Relaxed structures from a DFT study of the Al-terminated θ-CuAl2(110) / 4 atomic planes of Mo2N (fcc metal with ordered N in half of its octahedral holes)(001) / Al-terminated θ-CuAl2(110) junction

They can include metastable forms and reference structures, such as a clean host or a free molecule. Learned potentials proposed many of the starting structures, and made any amorphous part.

The stack (Al106Cu63Mo48N24), relaxed in r2SCAN under constraints:
241
Lattice="8.4075 0 0 -4.0576 12.3785 0 0 0 44" pbc="T T F"
Al 2.875 1.364 6.5
Al 7.108 3.839 6.5
Al 2.934 6.315 6.5
Al -1.241 8.791 6.5
Al 2.992 11.266 6.5
Cu 7.079 1.364 7.245
Cu 2.904 3.839 7.245
Cu -1.27 6.315 7.245
Cu 2.963 8.791 7.245
Cu -1.212 11.266 7.245
Cu 0.759 0.126 7.252
Cu 4.992 2.601 7.252
Cu 0.817 5.077 7.252
Cu 5.05 7.553 7.252
Cu 0.876 10.028 7.252
Al 4.963 0.126 7.996
Al 0.788 2.601 7.996
Al 5.021 5.077 7.996
Al 0.846 7.553 7.996
Al 5.079 10.028 7.996
Al 7.722 0.07 9.35
Al 2.203 0.181 9.35
Al 3.547 2.546 9.35
Al 6.436 2.657 9.35
Al -0.627 5.022 9.35
Al 2.262 5.132 9.35
Al 3.606 7.497 9.35
Al -1.913 7.608 9.35
Al -0.569 9.973 9.35
Al 2.32 10.084 9.35
Al 4.963 0.126 10.704
Al 0.788 2.601 10.704
Al 5.021 5.077 10.704
Al 0.846 7.553 10.704
Al 5.079 10.028 10.704
Cu 0.817 5.007 11.422
Cu -1.29 6.303 11.391
Cu 5.063 7.606 11.446
Cu 0.854 9.98 11.442
Cu 0.757 0.121 11.502
Cu 7.087 1.432 11.48
Cu 5.028 2.666 11.469
Cu 2.912 3.822 11.536
Cu 2.971 8.804 11.486
Cu -1.217 11.194 11.478
Al 2.909 1.324 11.89
Al 2.959 11.285 11.922
Al 2.928 6.317 11.968
Al 7.122 3.871 12.353
Al -1.23 8.768 12.355
Al 0.193 6.418 13.316
Al 5.815 6.316 13.525
Al 0.03 1.342 13.594
Al 5.675 1.258 13.585
Al -2.55 11.318 13.61
Al 0.218 11.391 13.559
Al 4.494 3.945 13.707
Al 1.421 4.025 13.733
Al 1.518 8.744 13.66
Al 4.511 8.756 13.687
Al 2.932 1.698 14.414
Al 2.94 11.09 14.465
Al 3.266 6.353 14.56
Al -1.162 4.339 15.058
Al -1.061 8.16 15.053
Cu 0.918 6.152 15.601
Cu 0.79 2.385 15.686
Cu 5.02 2.411 15.743
Cu -3.313 10.244 15.742
Cu 0.839 10.206 15.73
Cu -1.217 11.995 15.708
Cu 7.103 0.77 15.759
Cu 2.919 4.102 15.784
Cu 3.007 8.605 15.757
Cu -1.296 6.284 16.798
Cu 7.113 2.857 16.949
Cu 3.072 6.356 16.939
Al 4.976 0.133 17.007
Al 2.887 1.948 16.987
Al 5.102 4.532 17.03
Al 5.167 8.081 17.01
Al -1.238 10 17.001
Al 2.986 10.739 16.998
Al 0.77 0.124 17.068
Al 0.797 4.316 17.233
Al 0.855 8.192 17.153
N 2.912 2.204 18.886
N 7.109 2.214 18.918
N 2.961 6.305 18.95
N -1.197 10.408 18.906
N 3.016 10.414 18.897
Mo 2.882 0.095 19.011
Mo 7.084 0.172 19.022
Mo 0.791 2.181 19.036
Mo 5.027 2.191 18.995
Mo 2.954 4.289 19.024
N -1.234 6.299 19.018
Mo 2.991 8.321 19.039
Mo -3.303 10.425 19.05
Mo 0.913 10.424 19.031
Mo -1.282 4.291 19.131
Mo 0.851 6.298 19.108
Mo 5.081 6.305 19.103
Mo -1.229 8.307 19.107
Mo 0.786 0.123 20.801
Mo 4.987 0.125 20.806
Mo 0.882 8.361 20.849
Mo 2.92 2.166 20.935
Mo 0.842 4.242 20.858
Mo 5.035 4.243 20.867
Mo 5.086 8.368 20.867
Mo 7.11 2.16 20.999
Mo 2.963 6.309 21.025
Mo -1.188 10.446 20.97
Mo 3.004 10.447 20.959
Mo -1.236 6.323 21.09
N 2.889 0.122 21.171
N 7.091 0.111 21.17
N -1.26 4.228 21.232
N 2.936 4.224 21.192
N 2.981 8.385 21.178
N -1.218 8.4 21.256
N 0.787 0.127 22.935
N 4.989 0.104 22.958
N 0.843 4.231 22.971
N 5.032 4.229 22.971
N 0.885 8.384 22.962
N 5.085 8.395 22.98
Mo 0.869 6.314 23.131
Mo 5.052 6.315 23.06
Mo 0.809 2.183 23.218
Mo 5.016 2.174 23.167
Mo -3.296 10.437 23.207
Mo 0.903 10.425 23.222
Mo 2.888 0.118 23.306
Mo 7.091 0.104 23.312
Mo -1.258 4.188 23.325
Mo 2.931 4.227 23.327
Mo 2.978 8.417 23.321
Mo -1.214 8.398 23.368
Mo -1.267 6.265 24.998
Mo 2.982 6.32 25.008
Mo 0.776 0.093 25.074
Mo 4.997 0.187 25.101
Mo 2.925 2.148 25.092
Mo 7.096 2.155 25.104
Mo 0.806 4.207 25.135
Mo 5.074 4.235 25.105
N 5.049 6.308 25.13
Mo 0.906 8.397 25.117
Mo 5.051 8.352 25.117
Mo -1.195 10.464 25.095
Mo 3.012 10.517 25.076
N 0.869 6.314 25.205
N 0.787 2.147 25.329
N 5.024 2.198 25.258
N -3.322 10.411 25.329
N 0.937 10.467 25.337
Al 2.984 4.342 26.692
Al -1.232 8.209 26.687
Cu 2.896 0.077 26.845
Al -1.287 4.491 27.06
Al 0.899 6.237 27.237
Al 0.943 10.984 27.331
Al 0.828 1.464 27.369
Al -3.236 10.981 27.368
Cu 3.106 12.341 27.448
Cu 3.069 7.31 27.747
Cu 5.328 6.165 27.826
Cu 4.983 1.067 27.924
Cu 0.871 8.573 28.024
Cu 2.922 2.367 28.103
Cu 5.018 3.729 28.052
Cu 0.873 3.871 28.065
Cu 5.191 8.607 28.081
Cu -1.153 10.112 28.144
Al 3.036 9.802 28.562
Al 7.068 2.313 28.663
Al 3.018 5.033 29.128
Al -1.151 7.358 29.115
Al 2.887 0.028 29.209
Al 1.704 12.312 30.048
Al -3.972 12.357 29.971
Al 1.431 2.402 30.111
Al 4.424 2.434 30.097
Al 5.87 4.95 30.063
Al 1.634 7.392 30.078
Al 4.424 7.374 30.062
Al -2.587 9.875 30.148
Al 0.341 9.968 30.125
Al 0.272 5.052 30.15
Al 3.044 9.95 31.32
Al 7.21 2.44 31.367
Al 2.992 4.974 31.687
Al -1.147 7.415 31.688
Al -1.098 12.376 31.756
Cu 5.101 1.269 32.207
Cu 2.991 2.488 32.204
Cu 0.881 3.682 32.226
Cu -1.204 4.896 32.186
Cu 5.126 6.187 32.197
Cu 3.058 7.494 32.186
Cu 0.978 8.69 32.218
Cu -1.135 9.891 32.233
Cu -3.252 11.119 32.19
Cu 3.1 12.376 32.17
Al 0.867 1.239 32.955
Al 5.1 3.715 32.955
Al 0.925 6.191 32.955
Al 5.158 8.666 32.955
Al 0.984 11.142 32.955
Al 3.626 1.184 34.309
Al 6.515 1.294 34.309
Al -0.548 3.66 34.309
Al 2.34 3.77 34.309
Al 3.685 6.135 34.309
Al -1.834 6.246 34.309
Al -0.49 8.611 34.309
Al 2.399 8.722 34.309
Al 3.743 11.087 34.309
Al -1.776 11.197 34.309
Al 0.867 1.239 35.663
Al 5.1 3.715 35.663
Al 0.925 6.191 35.663
Al 5.158 8.666 35.663
Al 0.984 11.142 35.663
Cu 7.158 0.001 36.415
Cu 5.071 1.239 36.407
Cu 2.983 2.477 36.415
Cu 0.896 3.715 36.407
Cu -1.191 4.953 36.415
Cu 5.129 6.191 36.407
Cu 3.042 7.428 36.415
Cu 0.955 8.666 36.407
Cu -1.133 9.904 36.415
Cu -3.22 11.142 36.407
Al 2.954 0.001 37.159
Al 7.187 2.477 37.159
Al 3.013 4.953 37.159
Al -1.162 7.428 37.159
Al 3.071 9.904 37.159

One of the parted halves (Al52Cu31Mo48N24), relaxed in r2SCAN with the first 35 atoms held:
155
Lattice="8.4075 0 0 -4.0576 12.3785 0 0 0 44" pbc="T T F"
Al 7.021 2.317 6.5
Al 2.847 4.792 6.5
Al -1.328 7.268 6.5
Al 2.905 9.744 6.5
Al -1.269 12.219 6.5
Cu 2.818 2.317 7.245
Cu -1.357 4.792 7.245
Cu 2.876 7.268 7.245
Cu -1.298 9.744 7.245
Cu 2.935 12.219 7.245
Cu 4.905 1.079 7.252
Cu 0.73 3.555 7.252
Cu 4.963 6.03 7.252
Cu 0.789 8.506 7.252
Cu -3.386 10.982 7.252
Al 0.701 1.079 7.996
Al 4.934 3.555 7.996
Al 0.76 6.03 7.996
Al 4.993 8.506 7.996
Al 0.818 10.982 7.996
Al 3.46 1.023 9.35
Al 6.349 1.134 9.35
Al -0.714 3.499 9.35
Al 2.175 3.61 9.35
Al 3.519 5.975 9.35
Al 6.408 6.086 9.35
Al -0.656 8.451 9.35
Al 2.233 8.561 9.35
Al 3.577 10.926 9.35
Al -1.941 11.037 9.35
Al 0.701 1.079 10.704
Al 4.934 3.555 10.704
Al 0.76 6.03 10.704
Al 4.993 8.506 10.704
Al 0.818 10.982 10.704
Cu -1.354 4.806 11.425
Cu 4.94 6.007 11.441
Cu -3.37 11.015 11.429
Cu 4.874 1.048 11.454
Cu 2.818 2.317 11.49
Cu 0.765 3.577 11.47
Cu 2.861 7.202 11.474
Cu 0.794 8.507 11.461
Cu -1.285 9.798 11.47
Cu 2.928 12.212 11.453
Al 7.016 2.322 11.905
Al -1.343 7.283 11.978
Al 2.926 9.725 11.963
Al 2.875 4.747 12.342
Al -1.293 12.253 12.296
Al 5.579 4.723 13.532
Al 0.095 4.817 13.512
Al -2.758 9.641 13.503
Al -3.924 12.282 13.548
Al 4.211 2.383 13.614
Al 1.496 7.317 13.595
Al 4.289 7.3 13.584
Al 0.048 9.744 13.591
Al 1.497 12.257 13.561
Al 1.479 2.329 13.684
Al 7.088 2.278 14.455
Al 2.911 9.676 14.518
Al -1.336 7.33 14.552
Al -1.149 12.364 15
Al 2.886 4.888 15.104
Cu -1.338 4.576 15.517
Cu 0.733 6.083 15.582
Cu 5.048 6.114 15.643
Cu -3.356 10.813 15.598
Cu 0.9 10.96 15.609
Cu 2.998 12.308 15.563
Cu 4.996 1.242 15.725
Cu 0.604 8.528 15.812
Cu 2.858 7.402 15.889
Cu 2.813 2.354 16.174
Al 0.742 0.854 16.272
Al 0.748 3.712 16.299
Al 4.976 3.703 16.341
Al 5.027 8.443 16.447
Al -1.197 10.178 16.598
Cu 7.08 2.226 16.817
Al -1.252 6.476 16.978
Al 2.931 10.312 16.965
N 0.783 0.151 18.326
N 4.984 4.202 18.336
N 0.835 4.261 18.335
N 4.953 0.092 18.394
N 5.052 8.364 18.479
Mo -3.292 10.477 18.547
Mo 2.879 0.133 18.566
Mo 7.055 0.139 18.564
Mo 4.982 2.098 18.56
Mo 0.794 2.2 18.587
Mo -1.293 4.215 18.568
Mo 2.91 4.158 18.593
Mo 0.852 6.315 18.577
Mo 5.032 6.274 18.574
N 0.872 8.364 18.555
Mo 0.847 10.441 18.579
Mo 2.939 8.348 18.668
Mo -1.221 8.412 18.677
Mo -1.27 6.278 20.337
Mo 2.988 10.444 20.343
Mo 0.75 0.097 20.435
Mo 2.887 2.186 20.351
Mo 7.089 2.175 20.356
Mo 5.026 4.266 20.446
Mo 2.942 6.258 20.352
Mo -1.229 10.486 20.37
Mo 4.965 0.105 20.483
Mo 0.803 4.249 20.454
Mo 5.056 8.351 20.542
Mo 0.861 8.352 20.612
N 0.784 2.165 20.696
N 4.989 2.191 20.67
N 0.833 6.284 20.711
N 5.039 6.297 20.72
N -3.327 10.428 20.695
N 0.885 10.434 20.71
N 2.886 2.174 22.536
N 7.091 2.175 22.527
N -1.269 6.293 22.517
N 2.938 6.295 22.54
N -1.223 10.429 22.532
N 2.985 10.435 22.516
Mo 2.864 0.114 22.706
Mo 7.07 0.118 22.697
Mo -1.295 4.236 22.695
Mo 2.911 4.236 22.701
Mo -1.244 8.358 22.704
Mo 2.96 8.363 22.699
Mo 0.785 2.181 22.864
Mo 4.988 2.182 22.855
Mo 0.833 6.318 22.872
Mo 5.04 6.318 22.879
Mo -3.325 10.399 22.861
Mo 0.883 10.402 22.862
Mo 0.762 0.117 24.503
Mo 4.964 0.12 24.503
Mo 0.81 4.227 24.514
Mo 5.012 4.228 24.515
Mo 0.858 8.366 24.523
Mo 5.061 8.368 24.525
Mo 2.889 2.172 24.587
Mo 7.088 2.171 24.58
Mo -1.268 6.299 24.579
Mo 2.936 6.299 24.589
Mo -1.221 10.43 24.583
Mo 2.984 10.43 24.576
N 2.863 0.111 24.924
N 7.067 0.11 24.916
N -1.293 4.236 24.912
N 2.911 4.236 24.923
N -1.243 8.364 24.919
N 2.959 8.366 24.919

One of the parted halves (Al50Cu30), relaxed in r2SCAN with the first 35 atoms held:
80
Lattice="8.4075 0 0 -4.0576 12.3785 0 0 0 44" pbc="T T F"
Al 7.139 0.849 32.464
Al 2.965 3.325 32.464
Al -1.21 5.801 32.464
Al 3.023 8.277 32.464
Al -1.151 10.752 32.464
Al 1.491 0.794 33.818
Al 4.38 0.905 33.818
Al 5.724 3.27 33.818
Al 0.205 3.38 33.818
Al 1.55 5.746 33.818
Al 4.438 5.856 33.818
Al -2.625 8.221 33.818
Al 0.264 8.332 33.818
Al 1.608 10.697 33.818
Al 4.497 10.808 33.818
Al 7.139 0.849 35.172
Al 2.965 3.325 35.172
Al -1.21 5.801 35.172
Al 3.023 8.277 35.172
Al -1.151 10.752 35.172
Cu 2.935 0.849 35.917
Cu 0.848 2.087 35.924
Cu 7.168 3.325 35.917
Cu 5.081 4.563 35.924
Cu 2.994 5.801 35.917
Cu 0.907 7.039 35.924
Cu -1.181 8.277 35.917
Cu 5.14 9.514 35.924
Cu 3.052 10.752 35.917
Cu 0.965 11.99 35.924
Al 5.052 2.087 36.668
Al 0.877 4.563 36.668
Al 5.11 7.039 36.668
Al 0.936 9.514 36.668
Al -3.239 11.99 36.668
Al 7.139 0.849 27.14
Al 2.964 3.324 27.139
Al -1.21 5.8 27.14
Al 3.023 8.276 27.139
Al -1.152 10.751 27.139
Cu 2.935 0.849 27.582
Cu 0.848 2.086 27.592
Cu 7.168 3.324 27.582
Cu 5.081 4.562 27.591
Cu 2.993 5.8 27.582
Cu 0.906 7.038 27.592
Cu -1.181 8.276 27.583
Cu 5.139 9.514 27.592
Cu 3.052 10.752 27.582
Cu 0.965 11.989 27.592
Al 5.051 2.086 28.229
Al 0.877 4.562 28.229
Al 5.11 7.038 28.228
Al 0.935 9.514 28.228
Al -3.239 11.989 28.229
Al -0.586 2.05 29.671
Al 2.281 2.123 29.67
Al 3.647 4.526 29.671
Al 6.514 4.599 29.671
Al -0.527 7.002 29.671
Al 2.34 7.074 29.67
Al -1.835 9.55 29.67
Al 3.706 9.478 29.671
Al -0.468 11.953 29.67
Al 2.398 12.026 29.671
Al 5.052 2.087 30.978
Al 0.877 4.563 30.978
Al 5.11 7.039 30.978
Al 0.936 9.514 30.978
Al -3.239 11.99 30.978
Cu 2.935 0.849 31.744
Cu 0.848 2.087 31.742
Cu 7.168 3.325 31.744
Cu 5.081 4.563 31.742
Cu 2.994 5.801 31.744
Cu 0.907 7.039 31.742
Cu -1.181 8.277 31.744
Cu 5.14 9.514 31.742
Cu 3.052 10.752 31.744
Cu 0.965 11.99 31.742
